Relaxed structures from a DFT study of interstitial H in amorphous In-Ga-Sn-Zn oxide (In:Ga:Sn:Zn = 2:1:1:2)

They can include metastable forms and reference structures, such as a clean host or a free molecule. Learned potentials proposed many of the starting structures, and made any amorphous part.

A periodic cell (Ga10HIn20O85Sn10Zn20, charge -1), relaxed in HSE06:
146
Lattice="12.0688 0 0 0 12.0688 0 0 0 12.0688" pbc="T T T"
O 3.325 8.792 0.14
O 4.579 1.772 0.241
O 5.626 4.292 0.355
In 0.967 11.863 0.366
O 0.448 1.872 0.788
O 9.551 1.918 0.771
Ga 0.637 8.011 0.81
O 2.694 4.198 0.948
O 7.426 8.995 0.862
O 10.829 11.684 0.914
O 5.771 11.68 0.982
O 0.922 9.813 1.105
O 8.929 4.557 1.182
Zn 5.9 7.766 1.304
O 4.082 6.427 1.431
O 3.025 11.531 1.451
O 9.848 8.977 1.784
Zn 1.693 2.881 1.872
O 11.905 6.74 1.88
In 10.828 4.988 2.032
Ga 5.233 5.057 1.994
Sn 2.978 9.538 1.96
Sn 10.931 1.265 2.134
In 5.28 1.654 2.172
O 6.76 6.141 2.204
In 2.131 5.835 2.348
Zn 11.483 10.452 2.405
Zn 8.566 3.205 2.51
O 1.974 7.906 2.538
Ga 8.211 9.325 2.534
O 4.906 9.015 2.634
O 0.484 0.11 2.711
Zn 5.652 10.816 2.764
O 7.256 1.862 2.923
O 0.701 4.322 2.915
O 2.906 2.111 3.114
O 10.602 3.041 3.058
O 5.217 3.573 3.088
Zn 10.83 7.844 3.078
O 7.58 10.925 3.054
In 2.369 0.172 3.639
O 4.739 0.235 3.647
O 9.851 6.281 3.586
O 9.873 0.433 3.702
Ga 8.053 0.458 3.787
O 2.546 10.181 3.828
O 3.381 5.148 3.913
O 7.614 8.286 3.902
Sn 7.814 6.272 3.986
O 11.609 9.342 4.028
O 8.11 4.225 4.227
Ga 3.568 3.348 4.318
Ga 0.106 3.578 4.523
Zn 6.457 3.233 4.689
In 5.308 8.384 4.729
In 1.517 8.576 4.67
O 0.93 6.579 4.8
O 5.989 6.415 4.904
O 0.27 1.83 5.021
Ga 5.224 0.312 5.443
O 7.142 0.477 5.384
Zn 11.164 6.335 5.362
O 5.521 10.324 5.445
Zn 10.617 1.065 5.47
O 4.793 2.457 5.463
O 3.442 7.781 5.498
O 1.916 3.65 5.576
O 10.961 4.451 5.638
O 2.597 0.393 5.71
Zn 10.814 9.927 5.747
In 2.615 5.776 5.758
Zn 7.354 10.579 5.946
O 8.514 6.192 5.99
Sn 8.983 4.141 6.184
O 9.238 2.158 6.289
O 8.979 9.763 6.341
O 11.386 11.629 6.424
O 11.031 7.923 6.468
O 6.88 3.961 6.585
Sn 1.528 1.836 6.667
Zn 8.991 7.877 6.774
O 1.531 9.229 6.777
In 6.093 5.889 6.949
Zn 2.426 10.972 6.963
O 4.094 5.012 7.215
O 4.919 0.539 7.253
O 5.552 7.852 7.457
Zn 8.256 1.062 7.586
In 5.077 2.722 7.638
In 3.484 8.117 7.633
O 1.848 6.64 7.747
O 11.928 1.972 7.851
O 7.331 11.31 7.866
O 2.868 2.617 8
Sn 0.242 8.164 8.028
O 1.578 0.153 8.191
O 9.45 4.494 8.16
O 3.781 10.214 8.275
Sn 11.617 11.996 8.386
O 7.025 2.193 8.545
O 11.1 9.878 8.54
Zn 10.987 3.454 8.617
O 8.318 8.185 8.6
Sn 5.499 11.239 8.617
In 2.53 4.686 8.68
In 8.91 10.162 8.743
O 9.656 0.157 8.853
O 7.032 5.852 8.877
Zn 7.683 4.018 8.971
O 11.088 6.917 9.067
Zn 9.097 6.53 9.325
Zn 2.823 1.101 9.506
O 0.559 4.481 9.483
In 6.28 7.767 9.504
O 3.926 7.913 9.724
O 1.197 8.892 9.689
O 5 3.213 9.806
O 6.354 9.867 9.886
O 4.895 0.45 10.019
In 2.977 9.771 10.31
O 10.581 2.491 10.43
O 3.393 5.249 10.472
Zn 11.597 9.724 10.488
O 11.778 11.731 10.488
In 6.482 1.964 10.589
O 2.357 2.54 10.734
In 12.001 6.186 10.724
O 7.918 3.683 10.905
O 9.133 10.019 10.964
O 2.476 11.751 10.968
In 9.855 0.437 11.148
O 7.768 0.451 11.105
In 0.438 3.061 11.099
O 8.724 6.815 11.283
H 4.575 10.457 11.265
Sn 3.928 3.586 11.507
Sn 3.7 6.915 11.508
O 5.776 7.059 11.481
O 11.241 8.164 11.627
In 7.068 10.668 11.695
Ga 9.549 3.477 11.774
O 1.599 6.779 11.856
Ga 4.194 11.957 11.938
O 11.266 4.596 11.965
Zn 7.331 5.449 11.952
Ga 9.341 8.419 11.999

A periodic cell (Ga10HIn20O85Sn10Zn20, charge -1), relaxed in r2SCAN:
146
Lattice="12.0688 0 0 0 12.0688 0 0 0 12.0688" pbc="T T T"
O 4.759 1.761 0.304
In 0.994 11.908 0.294
O 5.606 4.315 0.416
O 5.483 11.137 0.672
O 9.528 1.966 0.849
Ga 0.641 8.046 0.848
O 7.544 8.92 0.825
O 0.44 1.873 0.854
O 2.618 4.184 0.915
O 10.818 11.705 0.886
O 0.94 9.872 0.976
O 8.933 4.579 1.227
Zn 5.941 7.817 1.246
O 4.037 6.466 1.431
O 2.934 11.708 1.374
O 9.905 8.997 1.801
Sn 3.06 9.607 1.802
Zn 1.681 2.894 1.938
O 11.943 6.717 1.904
Ga 5.228 5.159 2.028
In 10.83 4.977 2.088
Sn 10.91 1.243 2.176
O 6.797 6.194 2.152
In 5.131 1.843 2.326
Zn 11.469 10.431 2.332
In 2.067 5.909 2.35
O 1.968 8.021 2.415
Zn 8.538 3.188 2.502
Ga 8.251 9.363 2.525
O 4.983 8.991 2.565
Zn 5.629 10.853 2.614
O 0.432 0.074 2.779
O 7.552 11.01 2.815
O 7.185 1.905 2.964
O 0.702 4.319 2.968
O 2.972 2.153 3.135
Zn 10.871 7.839 3.109
O 10.612 3.018 3.156
O 5.228 3.737 3.189
O 4.783 0.219 3.581
O 9.863 6.298 3.612
In 2.328 0.174 3.659
O 9.801 0.419 3.723
O 2.784 10.217 3.665
Ga 7.968 0.45 3.786
O 3.315 5.203 3.91
O 7.649 8.35 3.917
Sn 7.818 6.302 3.968
O 11.573 9.378 3.999
O 8.141 4.244 4.227
Ga 3.552 3.424 4.401
Ga 0.053 3.524 4.536
Zn 6.507 3.217 4.711
O 0.919 6.756 4.708
In 5.304 8.45 4.673
In 1.547 8.802 4.677
O 5.97 6.444 4.834
O 0.303 1.776 5.062
Zn 11.209 6.374 5.346
O 7.076 0.458 5.389
O 4.818 2.463 5.447
O 3.43 7.833 5.424
H 1.286 10.663 5.401
Ga 5.071 0.35 5.463
Zn 10.588 1.055 5.451
O 5.446 10.36 5.548
O 1.927 3.662 5.603
O 2.855 0.524 5.678
O 10.993 4.489 5.669
In 2.531 5.844 5.725
Zn 10.776 9.94 5.706
O 8.444 6.196 6.017
Zn 7.294 10.615 6.005
Sn 9.005 4.148 6.202
O 9.243 2.153 6.305
O 8.935 9.778 6.353
O 10.963 7.933 6.474
O 11.224 11.636 6.476
O 6.905 3.927 6.593
Sn 1.593 1.842 6.686
Zn 8.934 7.883 6.764
Zn 2.292 10.909 6.778
In 6.129 5.888 6.887
O 1.592 9.011 7.014
O 4.173 4.947 7.179
O 4.966 0.615 7.327
O 5.57 7.851 7.414
Zn 8.268 1.066 7.615
In 3.491 8.082 7.56
In 5.136 2.783 7.65
O 1.841 6.472 7.697
O 11.976 1.998 7.899
O 7.336 11.308 7.951
O 1.602 0.12 8.098
O 2.896 2.605 8.068
Sn 0.163 8.092 8.072
O 9.474 4.481 8.191
O 3.717 10.23 8.204
Sn 11.626 12.029 8.397
O 7.074 2.194 8.61
In 2.571 4.691 8.649
O 8.294 8.185 8.616
O 11.126 9.878 8.57
Sn 5.452 11.212 8.592
Zn 11.026 3.471 8.675
In 8.975 10.154 8.688
O 9.664 0.184 8.918
O 7.039 5.822 8.859
Zn 7.715 4.01 9.022
O 11.035 6.825 9.082
Zn 9.064 6.488 9.315
Zn 2.869 1.055 9.455
In 6.264 7.735 9.472
O 0.608 4.46 9.558
O 3.87 7.827 9.646
O 1.068 8.701 9.82
O 5.006 3.157 9.858
O 6.09 9.81 9.941
O 4.915 0.355 10.112
In 2.856 9.663 10.133
O 10.621 2.495 10.491
O 3.386 5.212 10.487
O 11.843 11.734 10.492
Zn 11.532 9.716 10.551
In 6.515 1.935 10.654
In 12.025 6.202 10.765
O 2.41 2.318 10.887
O 9.166 9.956 10.916
O 2.592 11.591 10.874
O 7.932 3.678 10.958
O 7.78 0.42 11.232
In 9.867 0.476 11.165
In 0.516 3.08 11.174
O 8.716 6.751 11.275
Sn 3.936 3.565 11.539
Sn 3.705 6.92 11.494
O 5.777 7.046 11.464
In 7.122 10.567 11.607
O 11.215 8.114 11.679
Ga 9.583 3.508 11.811
Ga 4.138 0.008 11.917
O 1.643 6.82 11.901
O 11.29 4.601 12.021
Zn 7.338 5.44 12.008
Ga 9.32 8.355 12.015
O 3.528 8.941 12.042

A periodic cell (Ga10HIn20O85Sn10Zn20, charge -1), relaxed in HSE06:
146
Lattice="12.0688 0 0 0 12.0688 0 0 0 12.0688" pbc="T T T"
O 4.739 1.754 0.347
In 1 11.91 0.298
O 5.633 4.306 0.412
O 5.486 11.124 0.665
O 9.55 1.966 0.837
Ga 0.649 8.037 0.82
O 7.534 8.932 0.816
O 0.455 1.876 0.851
O 10.839 11.72 0.879
O 2.669 4.184 0.951
O 0.927 9.867 0.966
O 8.953 4.577 1.209
Zn 5.939 7.817 1.245
O 4.057 6.46 1.417
O 2.929 11.681 1.371
O 9.895 8.998 1.78
Sn 3.044 9.595 1.801
Zn 1.691 2.9 1.944
O 11.96 6.708 1.879
Ga 5.253 5.155 2.008
In 10.838 4.991 2.072
Sn 10.924 1.252 2.163
O 6.795 6.205 2.175
In 2.096 5.9 2.325
Zn 11.482 10.444 2.329
In 5.119 1.858 2.356
O 1.971 8 2.384
Zn 8.547 3.202 2.501
Ga 8.249 9.363 2.511
O 4.958 8.993 2.572
Zn 5.631 10.848 2.608
O 0.439 0.097 2.782
O 7.555 11.008 2.813
O 7.18 1.917 2.952
O 0.712 4.336 2.969
O 10.634 3.031 3.123
Zn 10.891 7.845 3.07
O 2.97 2.154 3.154
O 5.21 3.757 3.195
O 4.774 0.214 3.578
O 9.868 6.313 3.582
O 2.73 10.211 3.646
In 2.34 0.172 3.651
O 9.797 0.45 3.695
Ga 7.966 0.459 3.76
O 3.287 5.208 3.941
O 7.664 8.35 3.898
Sn 7.832 6.319 3.975
O 11.553 9.39 3.987
O 8.153 4.268 4.204
Ga 3.547 3.424 4.427
Ga 0.034 3.53 4.514
Zn 6.514 3.245 4.707
O 0.848 6.81 4.717
In 5.263 8.432 4.667
In 1.524 8.817 4.702
O 6.008 6.475 4.882
O 0.292 1.803 5.066
O 7.074 0.444 5.361
Zn 10.588 1.056 5.439
O 4.836 2.44 5.429
Zn 11.136 6.406 5.358
O 3.401 7.832 5.433
Ga 5.089 0.354 5.452
O 5.438 10.333 5.524
H 1.275 10.585 5.458
O 1.949 3.65 5.622
O 10.994 4.501 5.645
O 2.805 0.509 5.677
In 2.424 5.855 5.684
Zn 10.743 9.958 5.687
O 8.52 6.208 5.986
Zn 7.273 10.617 5.995
Sn 9.023 4.15 6.182
O 9.239 2.158 6.279
O 8.915 9.8 6.361
O 10.944 7.978 6.498
O 11.212 11.641 6.483
O 6.976 3.939 6.565
Sn 1.58 1.829 6.68
Zn 8.906 7.908 6.765
Zn 2.301 10.885 6.822
In 6.134 5.85 6.914
O 1.584 8.945 7.092
O 4.956 0.594 7.316
O 4.329 4.764 7.289
O 5.533 7.784 7.465
Zn 8.26 1.085 7.598
In 3.47 8.025 7.584
In 5.131 2.758 7.656
O 2 6.354 7.663
O 11.974 1.995 7.885
O 7.31 11.323 7.945
O 1.565 0.101 8.105
O 2.869 2.555 8.076
Sn 0.067 8.214 8.119
O 9.499 4.466 8.162
O 3.722 10.213 8.226
Sn 11.6 12.056 8.396
O 7.053 2.206 8.593
O 8.292 8.209 8.618
O 11.071 9.926 8.6
Sn 5.439 11.209 8.602
Zn 11.065 3.495 8.668
In 2.65 4.63 8.662
In 8.93 10.184 8.695
O 9.648 0.201 8.919
O 7.091 5.832 8.861
Zn 7.75 4.005 9.001
O 11.058 6.829 9.073
Zn 9.066 6.516 9.321
Zn 2.824 1.055 9.473
In 6.271 7.73 9.475
O 0.641 4.46 9.56
O 3.826 7.839 9.669
O 1.018 8.767 9.844
O 4.996 3.103 9.898
O 6.129 9.808 9.922
O 4.942 0.331 10.132
In 2.83 9.663 10.142
O 10.636 2.505 10.487
O 3.413 5.195 10.511
O 11.831 11.774 10.491
In 6.53 1.923 10.637
Zn 11.478 9.764 10.605
In 12.046 6.193 10.745
O 2.406 2.339 10.905
O 7.952 3.659 10.939
O 9.172 9.955 10.917
O 2.597 11.596 10.881
O 7.791 0.419 11.232
In 9.873 0.504 11.167
In 0.514 3.08 11.168
O 8.71 6.761 11.276
O 5.766 7.054 11.448
Sn 3.708 6.919 11.488
Sn 3.953 3.552 11.562
In 7.12 10.573 11.6
O 11.209 8.096 11.672
Ga 9.596 3.51 11.804
Ga 4.144 0.006 11.928
O 1.649 6.82 11.866
O 11.304 4.606 12.007
Zn 7.352 5.423 11.981
Ga 9.319 8.354 12.018
O 3.51 8.937 12.048

A periodic cell (Ga10HIn20O85Sn10Zn20, charge -1), relaxed in r2SCAN:
146
Lattice="12.0688 0 0 0 12.0688 0 0 0 12.0688" pbc="T T T"
Ga 9.348 8.497 0.04
Zn 7.348 5.493 0.071
O 3.542 9.029 0.071
O 4.725 1.812 0.312
In 0.942 11.878 0.296
O 5.651 4.371 0.432
O 0.405 1.874 0.701
O 9.433 1.915 0.83
O 5.531 11.288 0.755
Ga 0.671 8.117 0.887
O 7.511 9.016 0.918
O 10.811 11.67 0.918
O 2.788 4.251 1.043
O 0.962 9.919 1.131
O 8.897 4.546 1.194
Zn 5.923 7.859 1.302
O 4.052 6.555 1.48
O 2.954 11.71 1.472
Zn 1.669 2.897 1.744
O 11.914 6.715 1.811
O 9.908 9.081 1.864
Sn 3.019 9.651 1.93
In 10.802 4.957 2.037
Ga 5.167 5.171 2.046
Sn 10.895 1.261 2.096
O 6.767 6.214 2.169
In 5.138 1.789 2.322
Zn 8.493 3.147 2.444
In 2.059 5.898 2.451
O 1.963 8.005 2.453
Zn 11.516 10.498 2.548
Ga 8.25 9.387 2.609
O 4.919 9.039 2.653
Zn 5.65 10.843 2.668
O 0.423 0.165 2.791
O 0.693 4.267 2.88
O 7.177 1.864 3.008
O 2.947 2.149 3.037
O 7.544 11.009 2.958
O 10.591 3.003 3.075
O 5.239 3.694 3.139
Zn 10.893 7.885 3.071
O 9.823 6.342 3.499
In 2.331 0.228 3.644
O 4.768 0.199 3.63
O 9.845 0.401 3.698
Ga 8.031 0.462 3.833
O 2.584 10.241 3.814
O 3.399 5.158 3.896
Sn 7.801 6.309 3.965
O 7.616 8.357 3.972
O 8.135 4.237 4.146
O 11.642 9.307 4.127
Ga 3.54 3.353 4.34
Ga 0.02 3.465 4.432
O 0.978 6.551 4.609
Zn 6.458 3.27 4.65
In 1.55 8.612 4.682
O 5.955 6.402 4.828
In 5.303 8.41 4.751
O 0.255 1.801 5.13
Zn 11.171 6.369 5.105
Zn 10.669 0.814 5.44
O 4.815 2.388 5.388
O 10.888 4.464 5.418
O 3.432 7.736 5.407
Ga 5.185 0.311 5.457
O 7.176 0.438 5.472
O 1.983 3.598 5.549
O 5.54 10.352 5.534
O 2.7 0.465 5.698
In 2.627 5.728 5.733
O 8.403 6.162 6.011
Zn 7.395 10.454 5.983
Sn 8.989 4.074 6.08
Zn 11.14 9.608 6.282
O 9.388 2.059 6.356
O 9.06 9.742 6.436
O 11.582 11.527 6.434
O 6.929 3.883 6.506
O 10.942 7.601 6.564
Sn 1.562 1.857 6.731
O 1.606 9.269 6.73
Zn 2.412 10.982 6.841
In 6.196 5.891 6.885
Zn 8.996 7.812 6.868
O 4.327 4.833 7.2
O 4.973 0.608 7.288
Zn 8.013 1.015 7.338
O 5.465 7.82 7.384
In 3.337 8.136 7.547
In 5.134 2.792 7.589
O 2.04 6.377 7.662
Sn 11.775 5.771 7.805
O 7.321 11.272 7.942
O 9.502 4.251 8.044
O 12.048 1.963 8.084
O 2.914 2.626 8.054
O 1.708 0.141 8.205
O 3.776 10.233 8.216
Zn 10.201 2.465 8.422
Sn 11.73 11.94 8.416
O 7.059 2.211 8.537
O 11.055 9.968 8.524
H 1.069 9.105 8.631
Sn 5.461 11.254 8.608
In 2.787 4.686 8.743
O 8.183 8.268 8.666
In 8.98 10.209 8.679
O 9.732 0.342 8.792
O 7.079 5.87 8.884
Zn 7.751 4.055 8.976
O 10.79 6.642 9.346
In 6.136 7.789 9.442
Zn 2.919 1.137 9.505
O 0.78 4.723 9.617
Zn 8.874 6.665 9.582
O 1.245 8.986 9.587
O 3.859 7.869 9.667
O 4.977 3.177 9.85
O 5.949 9.86 10.017
O 4.883 0.398 10.111
In 3.064 9.776 10.205
Zn 11.58 9.58 10.341
O 10.481 2.392 10.452
O 11.832 11.677 10.509
In 6.517 1.974 10.594
O 3.517 5.298 10.562
O 2.385 2.479 10.845
In 0.386 3.011 10.837
O 7.909 3.699 10.903
O 9.109 10.045 10.946
In 11.957 6.207 10.973
O 2.602 11.667 10.968
O 7.749 0.418 11.122
In 9.842 0.346 11.16
O 8.723 6.856 11.519
O 5.782 7.157 11.487
Sn 3.972 3.626 11.577
Sn 3.721 7.008 11.554
In 7.072 10.595 11.629
O 11.255 8.239 11.685
Ga 9.526 3.45 11.783
O 1.651 6.987 11.837
Ga 4.129 0.058 11.989
O 11.256 4.477 11.995

A periodic cell (Ga10HIn20O85Sn10Zn20, charge -1), relaxed in HSE06:
146
Lattice="12.0688 0 0 0 12.0688 0 0 0 12.0688" pbc="T T T"
Ga 9.357 8.512 0.034
Zn 7.369 5.482 0.082
O 3.52 9.014 0.07
In 0.944 11.872 0.285
O 4.702 1.806 0.353
O 5.66 4.362 0.428
O 0.424 1.864 0.721
O 5.529 11.268 0.733
O 9.453 1.908 0.827
Ga 0.68 8.11 0.869
O 7.509 9.035 0.905
O 10.836 11.681 0.906
O 2.789 4.245 1.045
O 0.961 9.913 1.126
O 8.911 4.535 1.182
Zn 5.93 7.863 1.287
O 4.051 6.538 1.469
O 2.951 11.688 1.479
Zn 1.679 2.9 1.775
O 11.914 6.718 1.793
O 9.904 9.091 1.851
Sn 3.009 9.64 1.924
In 10.801 4.976 2.021
Ga 5.183 5.171 2.028
Sn 10.906 1.256 2.086
O 6.769 6.217 2.177
In 5.121 1.81 2.351
O 1.964 7.991 2.434
Zn 8.502 3.151 2.45
In 2.075 5.894 2.458
O 4.906 9.044 2.642
Ga 8.248 9.39 2.591
Zn 11.549 10.5 2.555
Zn 5.651 10.849 2.646
O 0.418 0.174 2.814
O 0.686 4.285 2.89
O 7.168 1.873 3.001
O 10.598 3.011 3.041
Zn 10.894 7.889 3.044
O 7.545 11.007 2.957
O 2.946 2.143 3.069
O 5.223 3.713 3.144
O 9.824 6.35 3.49
In 2.332 0.216 3.647
O 4.773 0.199 3.631
O 9.838 0.436 3.681
Ga 8.027 0.469 3.81
O 2.567 10.23 3.796
O 3.371 5.151 3.925
O 7.623 8.352 3.944
Sn 7.808 6.319 3.97
O 8.133 4.253 4.141
O 11.651 9.296 4.123
Ga 3.527 3.349 4.376
Ga 12.021 3.466 4.401
Zn 6.448 3.303 4.65
O 0.962 6.578 4.615
In 5.282 8.404 4.718
In 1.551 8.619 4.698
O 5.975 6.427 4.845
O 0.244 1.841 5.134
Zn 11.154 6.38 5.117
Ga 5.221 0.297 5.447
Zn 10.67 0.832 5.435
O 4.829 2.381 5.387
O 10.86 4.473 5.406
O 3.434 7.729 5.404
O 7.187 0.416 5.455
O 5.542 10.328 5.509
O 2.016 3.595 5.595
O 2.646 0.471 5.699
In 2.578 5.735 5.731
O 8.41 6.161 6.001
Zn 7.386 10.447 5.981
Sn 8.977 4.081 6.078
O 9.364 2.07 6.334
Zn 11.099 9.611 6.272
O 9.04 9.73 6.449
O 11.551 11.528 6.436
O 6.941 3.899 6.5
O 10.933 7.601 6.578
Sn 1.553 1.87 6.728
O 1.649 9.266 6.736
In 6.185 5.886 6.893
Zn 8.994 7.801 6.888
Zn 2.424 10.994 6.871
O 4.362 4.793 7.243
O 4.972 0.584 7.272
Zn 8.004 1.026 7.327
O 5.455 7.795 7.415
In 3.351 8.129 7.547
In 5.114 2.774 7.588
O 2.091 6.364 7.663
Sn 11.757 5.736 7.815
O 7.315 11.281 7.946
O 12.039 1.947 8.041
O 9.496 4.236 8.034
O 2.904 2.616 8.066
O 1.687 0.139 8.218
O 3.793 10.233 8.24
Zn 10.215 2.469 8.427
Sn 11.719 11.944 8.406
O 7.029 2.216 8.519
O 11.03 9.989 8.526
H 1.093 9.118 8.614
Sn 5.464 11.259 8.618
In 2.802 4.682 8.748
O 8.182 8.274 8.682
In 8.966 10.213 8.677
O 9.736 0.36 8.799
O 7.084 5.878 8.882
Zn 7.74 4.059 8.965
O 10.786 6.596 9.358
In 6.133 7.789 9.447
Zn 2.9 1.136 9.516
O 0.8 4.713 9.635
Zn 8.871 6.68 9.604
O 1.247 9.015 9.571
O 3.849 7.874 9.677
O 4.977 3.147 9.884
O 5.981 9.863 10.002
O 4.895 0.391 10.118
In 3.059 9.769 10.21
Zn 11.582 9.586 10.328
O 10.522 2.392 10.463
O 11.834 11.683 10.5
In 6.533 1.966 10.578
O 3.527 5.284 10.571
O 2.385 2.476 10.864
In 0.406 3.029 10.878
O 7.93 3.676 10.888
O 9.111 10.056 10.943
In 11.97 6.201 10.965
O 2.613 11.657 10.982
O 7.763 0.426 11.128
In 9.857 0.349 11.152
O 8.717 6.874 11.535
Sn 3.717 7 11.548
O 5.765 7.161 11.479
Sn 3.977 3.615 11.589
In 7.077 10.606 11.615
O 11.261 8.236 11.669
Ga 9.539 3.436 11.779
O 1.651 6.985 11.814
Ga 4.13 0.06 12.003
O 11.264 4.486 11.997

A periodic cell (Ga10In20O85Sn10Zn20), relaxed in r2SCAN:
145
Lattice="12.0688 0 0 0 12.0688 0 0 0 12.0688" pbc="T T T"
O 3.591 9.04 0.031
Zn 7.33 5.6 0.055
O 4.687 1.868 0.276
In 0.95 11.897 0.286
O 5.613 4.433 0.398
O 0.471 1.91 0.763
Ga 0.685 8.181 0.794
O 5.528 11.357 0.802
O 9.518 2 0.874
O 7.478 9.058 0.908
O 10.865 11.749 0.934
O 2.814 4.306 1.041
O 0.995 9.956 1.139
O 8.938 4.629 1.236
Zn 5.895 7.912 1.312
O 4.097 6.619 1.403
O 2.961 11.74 1.472
O 11.927 6.765 1.738
Zn 1.707 2.958 1.757
O 9.935 9.153 1.789
Sn 3.084 9.672 1.913
Ga 5.176 5.223 2.031
In 10.87 4.974 2.052
Sn 10.985 1.351 2.156
O 6.791 6.254 2.151
In 5.199 1.835 2.276
In 2.116 5.958 2.376
O 1.991 8.046 2.433
Zn 8.572 3.216 2.49
Zn 11.53 10.546 2.541
Ga 8.268 9.435 2.555
O 4.924 9.058 2.722
Zn 5.674 10.835 2.751
O 0.438 0.189 2.887
O 0.754 4.352 2.913
O 7.584 11.067 2.934
O 7.223 1.945 3.014
O 2.999 2.203 3.035
Zn 10.858 7.919 2.97
O 5.289 3.74 3.122
O 10.641 3.107 3.183
In 2.397 0.264 3.621
O 4.841 0.282 3.64
O 9.91 6.334 3.561
O 9.882 0.515 3.735
Ga 8.069 0.516 3.8
O 2.645 10.27 3.807
O 3.459 5.249 3.86
Sn 7.813 6.404 3.947
O 7.813 8.419 3.984
O 11.591 9.311 4.115
O 8.202 4.313 4.201
Ga 3.611 3.427 4.303
Zn 6.52 3.338 4.65
Ga 0.219 3.647 4.555
O 1.043 6.601 4.594
In 1.549 8.657 4.571
O 5.944 6.492 4.795
Zn 11.246 6.5 5.043
In 5.259 8.476 5.125
O 0.251 1.938 5.171
Ga 5.316 0.383 5.447
O 4.878 2.505 5.406
O 7.302 0.521 5.488
Zn 10.642 1.022 5.463
O 2.031 3.675 5.527
O 5.684 10.474 5.504
O 2.691 0.499 5.684
In 2.713 5.785 5.728
O 11.179 4.611 5.816
O 3.324 7.84 5.789
O 8.427 6.256 5.991
Zn 7.548 10.472 5.992
Sn 9.032 4.254 6.121
Zn 11.266 9.878 6.223
O 9.416 2.272 6.497
O 1.237 9.46 6.516
O 9.243 9.761 6.475
O 11.53 11.793 6.534
O 6.967 4.002 6.558
Sn 1.56 1.85 6.731
O 10.958 7.252 6.78
Zn 2.366 11.013 6.821
In 6.201 5.98 6.871
Zn 9.032 7.867 6.914
O 4.251 5.001 7.225
O 5.893 8.014 7.194
O 5.062 0.697 7.26
Zn 8.026 1.053 7.386
In 5.161 2.883 7.587
O 1.577 6.136 7.561
In 2.533 8.188 7.772
Sn 11.568 5.656 7.873
O 7.344 11.278 7.935
O 2.96 2.644 7.981
O 9.73 4.55 8.075
O 3.737 10.265 8.124
O 1.72 0.209 8.196
O 0.015 2.11 8.155
Zn 10.177 2.54 8.41
Sn 5.442 11.271 8.533
Sn 11.757 12.065 8.525
O 7.148 2.327 8.563
O 11.135 10.114 8.628
In 2.653 4.606 8.723
O 8.319 8.354 8.741
O 9.714 0.384 8.835
In 9.048 10.313 8.751
O 7.155 5.959 8.858
Zn 7.736 4.159 9.039
In 6.16 7.889 9.329
O 0.523 4.624 9.426
O 10.939 6.796 9.428
O 1.499 8.853 9.444
Zn 2.962 1.166 9.498
O 3.939 7.83 9.507
Zn 8.911 6.748 9.654
Zn 11.715 8.721 9.734
O 4.99 3.254 9.815
O 5.873 9.923 10.009
O 4.888 0.443 10.057
In 3.153 9.815 10.178
O 10.265 2.554 10.387
O 11.947 0.395 10.541
O 3.369 5.319 10.503
In 6.507 2.037 10.594
O 2.349 2.627 10.694
In 0.272 2.724 10.707
O 7.86 3.837 10.958
O 9.075 10.175 10.986
O 2.622 11.695 10.959
In 12.028 6.068 11.071
In 9.815 0.442 11.224
O 7.718 0.509 11.203
O 5.827 7.194 11.409
Sn 3.945 3.687 11.542
Sn 3.774 7.037 11.451
O 8.798 6.921 11.557
O 11.313 8.25 11.597
In 7.037 10.649 11.636
Ga 9.495 3.546 11.818
O 1.694 6.978 11.836
Ga 4.133 0.092 11.992
O 11.324 4.39 12.03
Ga 9.438 8.6 12.047
